Relaxed structures from a DFT study of Mn at the coincidence interface of Ru(0001) with N-terminated TiN(111)

They can include metastable forms and reference structures, such as a clean host or a free molecule. Learned potentials proposed many of the starting structures, and made any amorphous part.

A periodic cell (MnN52Ru95Ti39, net moment 2.7 μB), relaxed in r2SCAN with the first 42 atoms held:
187
Lattice="10.8172 0 0 -5.4086 9.368 0 0 0 21.232" pbc="T T T"
Ti 9.142 0.447 17.533
Ti 2.053 4.12 17.533
Ti -0.006 6.266 17.526
Ti 2.904 6.96 17.526
Ti -2.039 8.423 17.533
Ti 0.849 9.133 17.526
Ti 4.146 1.973 17.613
Ti 7.047 2.635 17.568
Ti -0.863 3.334 17.613
Ti 4.995 4.84 17.568
Ti -2.886 5.515 17.568
Ti 5.872 7.684 17.613
Ti 1.249 1.207 17.658
N 6.658 4.33 18.434
N 5.812 1.442 18.498
N 8.687 2.13 18.496
N 3.737 3.673 18.496
N -1.236 5.042 18.498
N 4.58 6.506 18.498
N -3.269 7.188 18.496
N 1.652 5.78 18.646
N -0.401 7.94 18.646
N 2.496 8.638 18.646
N 2.963 0.699 18.653
N 0.832 2.946 18.653
N 5.36 9.345 18.653
Ru 1.287 4.35 20.306
Ru -1.457 8.971 20.306
Ru 3.917 9.037 20.306
Ru 2.669 1.918 20.371
Ru 5.381 1.933 20.412
Ru 8.085 2.048 20.424
Ru -0.076 2.082 20.371
Ru 3.967 4.235 20.424
Ru 6.658 4.33 20.426
Ru -1.445 4.423 20.412
Ru 2.571 6.641 20.393
Ru 5.22 6.634 20.412
Ru -2.897 6.708 20.424
Ru -0.116 6.714 20.393
Ru -4.254 8.991 20.371
Ru 1.291 9.004 20.393
Ru -0.11 0.44 1.21
Ru 2.588 0.424 1.212
Ru 5.292 0.42 1.226
Ru 8.009 0.435 1.212
Ru -1.443 2.781 1.24
Ru 1.255 2.772 1.21
Ru 3.946 2.758 1.242
Ru -2.818 5.117 1.249
Ru -0.092 5.113 1.222
Ru 2.599 5.11 1.212
Ru -4.179 7.47 1.239
Ru -1.464 7.461 1.213
Ru 1.245 7.459 1.209
Ru 3.945 7.473 1.231
Ru 6.657 2.779 1.251
Ru 5.303 5.109 1.25
Ru 1.248 4.341 3.342
Ru -0.114 6.684 3.342
Ru 2.594 6.681 3.345
Ru -1.465 9.017 3.344
Ru 3.939 9.028 3.346
Ru -0.107 2.001 3.357
Ru 2.595 1.992 3.362
Ru 5.306 1.993 3.363
Ru 8.002 2.003 3.354
Ru 3.949 4.339 3.369
Ru 6.65 4.34 3.363
Ru -1.464 4.351 3.357
Ru -2.82 6.68 3.354
Ru 5.288 6.678 3.362
Ru -4.175 9.022 3.369
Ru 1.244 9.024 3.355
Ru -0.118 0.438 5.503
Ru 2.589 0.449 5.502
Ru 5.289 0.447 5.525
Ru 7.989 0.445 5.511
Ru -1.469 2.778 5.495
Ru 1.23 2.785 5.498
Ru 3.934 2.794 5.506
Ru 6.633 2.793 5.51
Ru -2.822 5.121 5.507
Ru -0.117 5.124 5.516
Ru 2.586 5.131 5.508
Ru 5.297 5.136 5.514
Ru -4.168 7.472 5.498
Ru -1.465 7.47 5.513
Ru 1.233 7.472 5.508
Ru 3.943 7.472 5.542
Ru -0.121 2.002 7.603
Ru 2.58 2.014 7.609
Ru 7.968 2.026 7.63
Ru -1.482 4.343 7.646
Ru 1.234 4.346 7.611
Ru 3.959 4.382 7.646
Ru -2.819 6.662 7.633
Ru -0.112 6.69 7.644
Ru 2.587 6.713 7.644
Ru -4.17 9.03 7.612
Ru -1.482 9.032 7.616
Ru 3.929 9.029 7.633
Ru 5.286 2.022 7.65
Ru 6.634 4.355 7.682
Ru 5.286 6.697 7.668
Ru 1.228 9.025 7.66
Ru -0.077 0.395 9.66
Ru 7.957 0.444 9.705
Ru 2.613 0.499 9.661
Ru 5.275 0.492 9.701
Ru -1.51 2.682 9.683
Ru 1.175 2.788 9.654
Ru 3.868 2.888 9.685
Ru -0.153 5.102 9.694
Ru 2.517 5.171 9.681
Ru -4.029 7.486 9.695
Ru -1.425 7.491 9.68
Ru 6.561 2.758 9.78
Ru -2.754 5.084 9.791
Ru 5.257 5.235 9.833
Ru 1.195 7.485 9.759
Mn 3.926 7.509 9.87
N 6.659 4.324 11.307
N 2.541 8.585 11.416
N 5.868 1.41 11.479
N -1.228 5.078 11.479
N 1.676 5.774 11.487
N 4.564 6.485 11.487
N -0.368 7.926 11.455
N 2.925 0.682 11.631
N 8.777 2.147 11.568
N 0.87 2.897 11.633
N 3.752 3.554 11.591
N -3.335 7.234 11.583
N 5.367 9.359 11.62
Ti 4.61 0.217 12.547
Ti 7.54 0.933 12.535
Ti -0.386 1.697 12.503
Ti 2.522 2.368 12.512
Ti 5.445 3.068 12.503
Ti 8.364 3.864 12.486
Ti 0.438 4.587 12.541
Ti 3.328 5.25 12.515
Ti 6.226 6.006 12.483
Ti -1.653 6.762 12.532
Ti -3.776 8.892 12.508
Ti 1.268 7.439 12.578
Ti 4.148 8.151 12.622
N 4.179 1.923 13.848
N 7.081 2.644 13.805
N -0.834 3.363 13.84
N 5.014 4.801 13.811
N -2.905 5.514 13.804
N 0.005 6.242 13.825
N 2.922 6.95 13.835
N 0.849 9.126 13.823
N 9.163 0.469 13.857
N 1.254 1.197 13.894
N 2.084 4.084 13.856
N 5.84 7.674 13.85
N -2.061 8.411 13.852
Ti 5.832 1.418 15.035
Ti 8.736 2.15 15.03
Ti 3.753 3.608 15.041
Ti 6.67 4.319 15.003
Ti -1.224 5.05 15.035
Ti 1.681 5.791 15.038
Ti 4.572 6.493 15.045
Ti -3.316 7.202 15.034
Ti -0.388 7.909 15.04
Ti 2.93 0.719 15.07
Ti 0.829 2.885 15.072
Ti 2.478 8.637 15.051
Ti -5.403 9.362 15.08
N 7.499 0.958 16.242
N 5.413 3.12 16.209
N 8.332 3.844 16.209
N 3.329 5.281 16.241
N 6.249 6.006 16.211
N -1.657 6.734 16.237
N 4.584 0.241 16.255
N -0.398 1.684 16.287
N 2.494 2.394 16.282
N 0.42 4.567 16.253
N 1.251 7.447 16.267
N 4.165 8.166 16.259
N -3.743 8.901 16.285

A periodic cell (MnN52Ru95Ti39, net moment 2.5 μB), relaxed in r2SCAN with the first 42 atoms held:
187
Lattice="10.8172 0 0 -5.4086 9.368 0 0 0 21.232" pbc="T T T"
Ti 9.142 0.447 17.533
Ti 2.053 4.12 17.533
Ti -0.006 6.266 17.526
Ti 2.904 6.96 17.526
Ti -2.039 8.423 17.533
Ti 0.849 9.133 17.526
Ti 4.146 1.973 17.613
Ti 7.047 2.635 17.568
Ti -0.863 3.334 17.613
Ti 4.995 4.84 17.568
Ti -2.886 5.515 17.568
Ti 5.872 7.684 17.613
Ti 1.249 1.207 17.658
N 6.658 4.33 18.434
N 5.812 1.442 18.498
N 8.687 2.13 18.496
N 3.737 3.673 18.496
N -1.236 5.042 18.498
N 4.58 6.506 18.498
N -3.269 7.188 18.496
N 1.652 5.78 18.646
N -0.401 7.94 18.646
N 2.496 8.638 18.646
N 2.963 0.699 18.653
N 0.832 2.946 18.653
N 5.36 9.345 18.653
Ru 1.287 4.35 20.306
Ru -1.457 8.971 20.306
Ru 3.917 9.037 20.306
Ru 2.669 1.918 20.371
Ru 5.381 1.933 20.412
Ru 8.085 2.048 20.424
Ru -0.076 2.082 20.371
Ru 3.967 4.235 20.424
Ru 6.658 4.33 20.426
Ru -1.445 4.423 20.412
Ru 2.571 6.641 20.393
Ru 5.22 6.634 20.412
Ru -2.897 6.708 20.424
Ru -0.116 6.714 20.393
Ru -4.254 8.991 20.371
Ru 1.291 9.004 20.393
Ru -0.106 0.437 1.222
Ru 2.593 0.42 1.21
Ru 5.294 0.417 1.224
Ru 8.013 0.433 1.211
Ru -1.441 2.776 1.241
Ru 1.259 2.767 1.209
Ru 3.948 2.752 1.242
Ru -0.089 5.108 1.222
Ru 2.601 5.106 1.214
Ru -4.176 7.463 1.239
Ru -1.46 7.456 1.212
Ru 1.247 7.453 1.209
Ru 3.949 7.468 1.224
Ru 6.662 2.775 1.252
Ru -2.816 5.112 1.25
Ru 5.306 5.106 1.252
Ru 1.254 4.332 3.343
Ru -0.108 6.673 3.342
Ru 2.6 6.668 3.342
Ru -1.457 9.008 3.342
Ru 1.248 9.015 3.342
Ru 3.946 9.019 3.344
Ru -0.102 1.992 3.361
Ru 2.602 1.981 3.371
Ru 5.312 1.983 3.362
Ru 8.009 1.992 3.366
Ru -1.457 4.342 3.359
Ru 3.955 4.326 3.36
Ru 6.656 4.33 3.367
Ru -2.812 6.67 3.355
Ru 5.293 6.668 3.37
Ru -4.167 9.014 3.359
Ru -0.105 0.423 5.511
Ru 2.6 0.433 5.494
Ru 5.297 0.432 5.521
Ru 8.001 0.429 5.506
Ru -1.462 2.766 5.494
Ru 1.241 2.772 5.493
Ru 3.943 2.774 5.506
Ru 6.646 2.776 5.515
Ru -2.812 5.104 5.509
Ru -0.107 5.108 5.521
Ru 2.597 5.117 5.515
Ru 5.308 5.12 5.516
Ru -4.16 7.452 5.493
Ru -1.456 7.454 5.515
Ru 1.244 7.454 5.512
Ru 3.952 7.455 5.516
Ru -0.112 1.966 7.607
Ru 2.583 1.99 7.617
Ru 7.987 1.997 7.643
Ru 1.252 4.328 7.616
Ru 3.972 4.35 7.64
Ru -2.811 6.646 7.634
Ru -0.098 6.668 7.649
Ru 2.595 6.686 7.649
Ru -4.163 9.019 7.606
Ru -1.466 9.013 7.618
Ru 1.233 9.009 7.647
Ru 3.951 9.029 7.613
Ru 5.302 2.001 7.656
Ru -1.469 4.325 7.65
Ru 6.652 4.333 7.684
Ru 5.306 6.68 7.666
Ru 7.975 0.381 9.69
Ru 2.637 0.481 9.666
Ru 5.288 0.461 9.705
Ru -1.499 2.664 9.696
Ru 1.185 2.775 9.659
Ru 3.876 2.859 9.689
Ru -0.136 5.08 9.704
Ru 2.556 5.153 9.69
Ru -4.047 7.458 9.691
Ru -1.413 7.473 9.688
Ru 1.242 7.456 9.728
Ru 3.973 7.457 9.722
Mn -0.058 0.368 9.771
Ru 6.578 2.726 9.8
Ru -2.737 5.065 9.787
Ru 5.298 5.209 9.803
N 6.659 4.33 11.302
N 5.855 1.425 11.478
N -1.236 5.088 11.481
N 1.651 5.79 11.471
N 4.547 6.487 11.478
N -0.387 7.941 11.466
N 2.494 8.627 11.462
N 10.789 0.029 11.629
N 2.921 0.693 11.631
N 8.78 2.164 11.579
N 0.859 2.907 11.631
N 3.731 3.575 11.581
N -3.342 7.243 11.582
Ti 4.604 0.228 12.55
Ti 7.532 0.956 12.532
Ti -0.398 1.723 12.538
Ti 2.51 2.376 12.511
Ti 5.424 3.091 12.497
Ti 8.352 3.88 12.485
Ti 0.429 4.598 12.549
Ti 3.306 5.263 12.527
Ti 6.207 6.021 12.493
Ti -1.667 6.77 12.534
Ti -3.773 8.898 12.508
Ti 1.253 7.454 12.576
Ti 4.136 8.166 12.554
N 4.172 1.935 13.846
N 7.071 2.656 13.806
N -0.84 3.376 13.847
N 5.004 4.811 13.806
N -2.914 5.522 13.806
N -0.002 6.253 13.827
N 2.918 6.968 13.827
N 5.83 7.683 13.844
N 0.839 9.138 13.829
N 9.156 0.477 13.857
N 1.252 1.207 13.9
N 2.075 4.095 13.855
N -2.07 8.42 13.855
Ti 5.825 1.429 15.038
Ti 8.728 2.164 15.041
Ti 3.748 3.62 15.037
Ti 6.66 4.33 15.002
Ti -1.229 5.055 15.035
Ti 1.672 5.8 15.041
Ti 4.565 6.503 15.037
Ti -3.318 7.207 15.038
Ti -0.395 7.916 15.043
Ti 2.476 8.648 15.043
Ti 2.923 0.73 15.074
Ti 0.83 2.896 15.078
Ti -5.407 9.366 15.074
N 7.496 0.964 16.241
N 5.408 3.127 16.21
N 8.326 3.849 16.212
N 3.325 5.289 16.239
N 6.243 6.015 16.21
N -1.661 6.739 16.239
N 4.582 0.247 16.256
N -0.402 1.687 16.285
N 2.492 2.399 16.285
N 0.417 4.574 16.256
N 1.25 7.453 16.265
N 4.162 8.171 16.256
N -3.747 8.905 16.284

A periodic cell (MnN52Ru95Ti39, net moment 2.2 μB), relaxed in r2SCAN with the first 42 atoms held:
187
Lattice="10.8172 0 0 -5.4086 9.368 0 0 0 21.232" pbc="T T T"
Ti 9.142 0.447 17.533
Ti 2.053 4.12 17.533
Ti -0.006 6.266 17.526
Ti 2.904 6.96 17.526
Ti -2.039 8.423 17.533
Ti 0.849 9.133 17.526
Ti 4.146 1.973 17.613
Ti 7.047 2.635 17.568
Ti -0.863 3.334 17.613
Ti 4.995 4.84 17.568
Ti -2.886 5.515 17.568
Ti 5.872 7.684 17.613
Ti 1.249 1.207 17.658
N 6.658 4.33 18.434
N 5.812 1.442 18.498
N 8.687 2.13 18.496
N 3.737 3.673 18.496
N -1.236 5.042 18.498
N 4.58 6.506 18.498
N -3.269 7.188 18.496
N 1.652 5.78 18.646
N -0.401 7.94 18.646
N 2.496 8.638 18.646
N 2.963 0.699 18.653
N 0.832 2.946 18.653
N 5.36 9.345 18.653
Ru 1.287 4.35 20.306
Ru -1.457 8.971 20.306
Ru 3.917 9.037 20.306
Ru 2.669 1.918 20.371
Ru 5.381 1.933 20.412
Ru 8.085 2.048 20.424
Ru -0.076 2.082 20.371
Ru 3.967 4.235 20.424
Ru 6.658 4.33 20.426
Ru -1.445 4.423 20.412
Ru 2.571 6.641 20.393
Ru 5.22 6.634 20.412
Ru -2.897 6.708 20.424
Ru -0.116 6.714 20.393
Ru -4.254 8.991 20.371
Ru 1.291 9.004 20.393
Ru -0.108 0.437 1.21
Ru 2.594 0.42 1.211
Ru 5.293 0.415 1.222
Ru 8.013 0.43 1.212
Ru -1.441 2.777 1.243
Ru 1.258 2.768 1.21
Ru 3.95 2.753 1.243
Ru -0.087 5.108 1.222
Ru 2.6 5.107 1.212
Ru -4.174 7.463 1.243
Ru -1.46 7.456 1.212
Ru 1.248 7.453 1.21
Ru 3.947 7.47 1.222
Ru 6.661 2.776 1.253
Ru -2.816 5.111 1.253
Ru 5.308 5.104 1.253
Ru 1.254 4.332 3.344
Ru -0.106 6.673 3.344
Ru 2.601 6.67 3.344
Ru -1.457 9.008 3.344
Ru 1.25 9.015 3.344
Ru 3.947 9.018 3.343
Ru -0.101 1.992 3.358
Ru 2.603 1.983 3.359
Ru 5.31 1.981 3.357
Ru 8.012 1.992 3.355
Ru -1.453 4.339 3.357
Ru 3.954 4.325 3.355
Ru 6.657 4.33 3.38
Ru -2.813 6.673 3.355
Ru 5.295 6.67 3.356
Ru -4.167 9.013 3.358
Ru -0.104 0.423 5.496
Ru 2.601 0.433 5.496
Ru 5.299 0.433 5.524
Ru 8.005 0.425 5.514
Ru -1.461 2.766 5.504
Ru 1.241 2.771 5.497
Ru 3.948 2.775 5.503
Ru 6.647 2.777 5.499
Ru -2.812 5.103 5.5
Ru -0.107 5.108 5.524
Ru 2.597 5.116 5.514
Ru 5.312 5.116 5.499
Ru -4.158 7.454 5.504
Ru -1.455 7.453 5.514
Ru 1.246 7.454 5.512
Ru 3.955 7.456 5.524
Ru -0.108 1.98 7.606
Ru 2.594 1.995 7.606
Ru 7.985 2.003 7.639
Ru 1.253 4.327 7.621
Ru 3.975 4.343 7.639
Ru -2.813 6.646 7.638
Ru -4.154 9.016 7.606
Ru -1.464 9.01 7.621
Ru 3.95 9.022 7.623
Ru 5.301 2.003 7.659
Ru -1.469 4.321 7.657
Mn 6.655 4.33 7.692
Ru -0.095 6.67 7.65
Ru 2.595 6.685 7.651
Ru 5.315 6.667 7.658
Ru 1.237 9.006 7.651
Ru -0.073 0.378 9.66
Ru 7.996 0.375 9.688
Ru 2.625 0.48 9.66
Ru 5.287 0.458 9.702
Ru -1.498 2.661 9.684
Ru 1.188 2.768 9.66
Ru 3.878 2.858 9.683
Ru -0.129 5.082 9.701
Ru 2.555 5.148 9.687
Ru -4.05 7.472 9.683
Ru -1.41 7.471 9.687
Ru 1.243 7.454 9.742
Ru 3.985 7.452 9.705
Ru 6.579 2.719 9.857
Ru -2.732 5.069 9.853
Ru 5.295 5.204 9.857
N 6.658 4.329 11.269
N 5.852 1.434 11.472
N -1.246 5.081 11.474
N 1.652 5.791 11.472
N 4.554 6.478 11.473
N -0.388 7.938 11.468
N 2.49 8.63 11.468
N 10.785 0.021 11.631
N 2.92 0.691 11.63
N 8.779 2.177 11.581
N 0.862 2.913 11.631
N 3.734 3.57 11.582
N -3.352 7.244 11.58
Ti 7.533 0.957 12.529
Ti -0.393 1.715 12.508
Ti 2.511 2.377 12.508
Ti 5.415 3.087 12.521
Ti 8.358 3.876 12.52
Ti 0.425 4.601 12.55
Ti 3.302 5.261 12.527
Ti 6.207 6.031 12.52
Ti -1.671 6.775 12.53
Ti -3.775 8.9 12.508
Ti 4.602 0.228 12.551
Ti 1.251 7.454 12.578
Ti 4.134 8.164 12.551
N 4.171 1.936 13.846
N 7.071 2.656 13.808
N -0.841 3.374 13.846
N 5.003 4.811 13.808
N -2.915 5.525 13.808
N -0.005 6.253 13.826
N 2.917 6.966 13.827
N 5.828 7.681 13.845
N 0.838 9.14 13.827
N 9.157 0.476 13.853
N 1.25 1.208 13.898
N 2.072 4.094 13.854
N -2.07 8.422 13.853
Ti 5.828 1.43 15.038
Ti 8.728 2.164 15.038
Ti 3.748 3.622 15.037
Ti 6.659 4.33 15.01
Ti -1.233 5.061 15.037
Ti 1.671 5.798 15.041
Ti 4.563 6.5 15.038
Ti -3.317 7.205 15.037
Ti -0.394 7.915 15.042
Ti 2.473 8.646 15.042
Ti 2.924 0.732 15.072
Ti 0.824 2.896 15.072
Ti 5.409 9.364 15.072
N 7.497 0.962 16.241
N 5.407 3.127 16.213
N 8.326 3.848 16.213
N 3.322 5.289 16.24
N 6.242 6.016 16.212
N -1.66 6.741 16.241
N 4.581 0.247 16.255
N -0.402 1.686 16.284
N 2.489 2.399 16.284
N 0.416 4.573 16.254
N 1.25 7.453 16.266
N 4.161 8.171 16.255
N -3.747 8.907 16.284

A slab (MnN52Ru96Ti39, net moment 4.6 μB), relaxed in r2SCAN with the first 42 atoms held:
188
Lattice="10.8172 0 0 -5.4086 9.368 0 0 0 32.32" pbc="T T F"
Ti 9.144 0.447 12.426
Ti 2.055 4.119 12.426
Ti -0.004 6.265 12.419
Ti 2.906 6.959 12.419
Ti -2.037 8.423 12.426
Ti 0.85 9.132 12.419
Ti 4.148 1.972 12.506
Ti 7.049 2.635 12.461
Ti -0.861 3.333 12.506
Ti 4.997 4.84 12.461
Ti -2.885 5.514 12.461
Ti 5.874 7.683 12.506
Ti 1.251 1.207 12.551
N 6.66 4.33 13.327
N 5.814 1.442 13.391
N 8.689 2.129 13.389
N 3.739 3.672 13.389
N -1.234 5.041 13.391
N 4.582 6.506 13.391
N -3.267 7.187 13.389
N 2.965 0.698 13.546
N 0.834 2.946 13.546
N 1.654 5.78 13.539
N -0.399 7.939 13.539
N 2.498 8.637 13.539
N 5.362 9.345 13.546
Ru 1.289 4.349 15.199
Ru -1.455 8.971 15.199
Ru 3.919 9.037 15.199
Ru 2.671 1.917 15.264
Ru 5.382 1.933 15.306
Ru 8.087 2.047 15.318
Ru -0.074 2.081 15.264
Ru 3.969 4.234 15.318
Ru 6.66 4.33 15.319
Ru -1.444 4.422 15.306
Ru 2.573 6.64 15.287
Ru 5.222 6.634 15.306
Ru -2.895 6.707 15.318
Ru -0.114 6.713 15.287
Ru -4.252 8.99 15.264
Ru 1.293 9.004 15.287
Mn 1.251 1.207 5.314
N 0.062 0.061 6.455
N 2.837 0.75 6.455
N 5.807 1.442 6.489
N 8.749 2.159 6.524
N 0.853 2.809 6.455
N 3.734 3.605 6.524
N 6.659 4.329 6.49
N -1.231 5.035 6.489
N 1.663 5.758 6.484
N 4.585 6.511 6.489
N -3.323 7.225 6.524
N -0.423 7.943 6.484
N 2.512 8.656 6.484
Ti 1.25 7.452 7.246
Ti 4.564 0.243 7.251
Ti 7.467 0.959 7.268
Ti 5.421 3.131 7.272
Ti 8.316 3.857 7.272
Ti 0.428 4.558 7.251
Ti 3.337 5.315 7.268
Ti 6.24 6.001 7.272
Ti -1.643 6.714 7.268
Ti 4.168 8.187 7.251
Ti -0.49 1.709 7.415
Ti 2.555 2.463 7.416
Ti -3.722 8.817 7.416
N 0.001 6.245 8.748
N 2.921 6.974 8.748
N 0.83 9.138 8.748
N 9.17 0.485 8.772
N 4.146 1.924 8.774
N 7.067 2.651 8.774
N -0.818 3.355 8.774
N 2.074 4.078 8.772
N 5.002 4.816 8.774
N -2.908 5.522 8.774
N 5.833 7.709 8.774
N -2.084 8.426 8.772
N 1.251 1.207 8.853
Ti 5.797 1.436 9.919
Ti 8.722 2.155 9.949
Ti 3.745 3.631 9.949
Ti 6.659 4.33 9.895
Ti -1.221 5.029 9.919
Ti 1.68 5.783 9.906
Ti 4.585 6.523 9.919
Ti -3.305 7.203 9.949
Ti -0.409 7.915 9.906
Ti 2.482 8.658 9.906
Ti 0.014 0.009 9.982
Ti 2.907 0.735 9.982
Ti 0.832 2.877 9.982
N 4.583 0.238 11.142
N 7.488 0.959 11.125
N 5.408 3.125 11.109
N 8.328 3.848 11.109
N 0.424 4.577 11.142
N 3.326 5.298 11.126
N 6.242 6.016 11.109
N -1.653 6.732 11.125
N 1.25 7.452 11.132
N 4.154 8.174 11.142
N -0.41 1.69 11.187
N 2.5 2.404 11.187
N -3.746 8.895 11.187
Ru -0.105 0.438 17.336
Ru 2.594 0.418 17.336
Ru 5.295 0.414 17.346
Ru 8.016 0.43 17.336
Ru 1.261 2.765 17.336
Ru -0.085 5.107 17.346
Ru 2.602 5.104 17.336
Ru -1.46 7.456 17.336
Ru 1.25 7.452 17.333
Ru 3.948 7.469 17.346
Ru 3.951 2.75 17.364
Ru -1.436 2.775 17.364
Ru 6.664 2.775 17.373
Ru -2.814 5.112 17.373
Ru 5.309 5.103 17.373
Ru -4.173 7.464 17.364
Ru -0.097 1.991 19.491
Ru 2.604 1.98 19.491
Ru 5.313 1.983 19.484
Ru 8.015 1.993 19.484
Ru -1.454 4.337 19.484
Ru 1.256 4.326 19.471
Ru 3.958 4.322 19.484
Ru 6.659 4.329 19.494
Ru -2.814 6.671 19.484
Ru -0.105 6.671 19.465
Ru 2.603 6.668 19.466
Ru 5.3 6.667 19.484
Ru -4.165 9.015 19.491
Ru -1.459 9.009 19.471
Ru 1.252 9.015 19.466
Ru 3.953 9.02 19.471
Ru -0.105 0.426 21.639
Ru 2.602 0.426 21.64
Ru 5.306 0.423 21.636
Ru 8.01 0.423 21.631
Ru -1.454 2.768 21.634
Ru 1.249 2.77 21.639
Ru 3.952 2.767 21.633
Ru 6.658 2.767 21.638
Ru -2.806 5.112 21.638
Ru -0.101 5.113 21.636
Ru 2.597 5.112 21.631
Ru 5.303 5.111 21.638
Ru -4.161 7.454 21.634
Ru -1.453 7.455 21.632
Ru 1.248 7.453 21.625
Ru 3.95 7.454 21.636
Ru -0.105 1.987 23.77
Ru 2.599 1.987 23.77
Ru 5.303 1.987 23.768
Ru 8.009 1.987 23.767
Ru -1.456 4.329 23.768
Ru 1.247 4.33 23.765
Ru 3.95 4.329 23.767
Ru 6.656 4.33 23.769
Ru -2.809 6.673 23.767
Ru -0.105 6.673 23.766
Ru 2.598 6.671 23.766
Ru 5.303 6.672 23.768
Ru -4.161 9.014 23.77
Ru -1.457 9.014 23.766
Ru 1.248 9.013 23.766
Ru 3.951 9.014 23.766
Ru -0.103 0.426 25.816
Ru 2.6 0.428 25.816
Ru 5.307 0.424 25.813
Ru 8.009 0.425 25.813
Ru -1.456 2.769 25.812
Ru 1.247 2.768 25.816
Ru 3.952 2.767 25.812
Ru 6.657 2.767 25.811
Ru -2.807 5.112 25.811
Ru -0.103 5.114 25.813
Ru 2.599 5.111 25.813
Ru 5.303 5.111 25.811
Ru -4.162 7.453 25.812
Ru -1.455 7.453 25.813
Ru 1.248 7.452 25.811
Ru 3.949 7.452 25.813
